Relaxed structures: In0.25Ga0.75As/Al0.125Ga0.875As0.75Sb0.25 on GaAs(001)

Each layer is strained to the substrate's lattice, and an alloy is one quasirandom cell.

A superlattice of the two layers (Al4As43Ga37In7Sb5), relaxed in r2SCAN:
96
Lattice="7.9917 0 0 0 7.9917 0 0 0 35.2122" pbc="T T T"
In 7.947 0.009 0.667
Ga 4.052 0.099 0.73
Ga 4.034 3.906 0.736
Ga 7.947 3.988 0.675
As 1.978 3.975 2.032
As 2.083 0.026 2.109
As 6.004 3.97 2.214
As 5.924 0.033 2.297
In 1.986 2.022 3.718
Ga 5.996 2.017 3.731
In 2.017 5.975 3.669
Ga 5.974 5.982 3.652
As 4.081 2.011 5.239
As 4.104 5.984 5.196
As 7.885 5.995 5.168
As 7.899 2 5.255
Ga 4.045 4.015 6.619
Ga 7.938 4.026 6.626
Ga 4.046 7.975 6.62
Ga 7.94 7.964 6.627
As 2.009 4.085 7.956
As 2 7.901 7.976
As 5.977 4.001 8.091
As 5.991 7.99 8.109
In 2.02 2.009 9.508
Ga 5.978 2.012 9.509
Ga 2.021 5.979 9.49
Ga 5.98 5.983 9.506
As 7.984 5.913 10.878
As 7.886 2.085 10.976
As 4.016 5.995 10.96
As 4.108 1.991 11.057
Ga 4.048 4.018 12.424
Ga 7.929 4.024 12.422
Ga 4.06 7.964 12.44
In 7.932 7.967 12.452
As 1.992 4.007 13.723
As 2.101 7.984 13.837
As 5.985 4.026 13.953
As 5.896 7.968 14.06
In 2.027 2.036 15.388
Ga 5.96 2.026 15.41
In 2.013 5.959 15.416
Ga 5.969 5.969 15.468
As 7.904 2.007 16.882
As 7.908 5.983 16.948
As 4.079 2.025 16.966
As 4.071 5.967 16.989
Al 4.009 0.004 18.344
Ga 7.959 0.028 18.315
Ga 7.948 3.966 18.342
Ga 4.023 3.992 18.409
As 1.98 0.024 19.733
As 5.997 0.024 19.758
As 1.969 3.966 19.758
As 6.009 3.972 19.828
Ga 1.914 5.995 21.13
Ga 6.068 6.023 21.146
Al 2 1.988 21.224
Ga 5.99 1.965 21.242
As 7.988 1.976 22.632
As 7.982 6.017 22.62
As 4 1.966 22.683
Sb 3.997 6.002 22.675
Ga 7.931 3.996 23.996
Ga 0 0.002 24.085
Ga 3.994 0.073 24.238
Ga 4.098 3.895 24.16
As 1.94 0.018 25.588
As 6.051 0.013 25.579
Sb 1.958 3.984 25.597
As 6.073 3.98 25.575
Ga 6.106 1.994 27.018
Ga 6.089 5.996 26.996
Ga 1.884 1.904 27.108
Ga 1.902 6.094 27.086
Sb 4.014 1.957 28.561
As 7.97 1.977 28.579
Sb 4.017 6.034 28.56
As 7.97 6.015 28.571
Ga 7.966 0.011 30.03
Ga 0.005 3.985 29.985
Ga 3.983 3.998 30.124
Al 4.008 7.989 30.253
As 1.931 0.015 31.545
As 1.963 3.976 31.489
As 6.021 3.977 31.454
As 6.052 0.015 31.56
Ga 1.907 5.968 32.911
Ga 6.086 5.955 32.873
Al 1.989 2.019 32.981
Ga 6.005 2.034 32.956
As 4.017 2.008 34.411
As 7.976 2.1 34.365
As 7.968 5.896 34.374
Sb 4.023 5.994 34.421
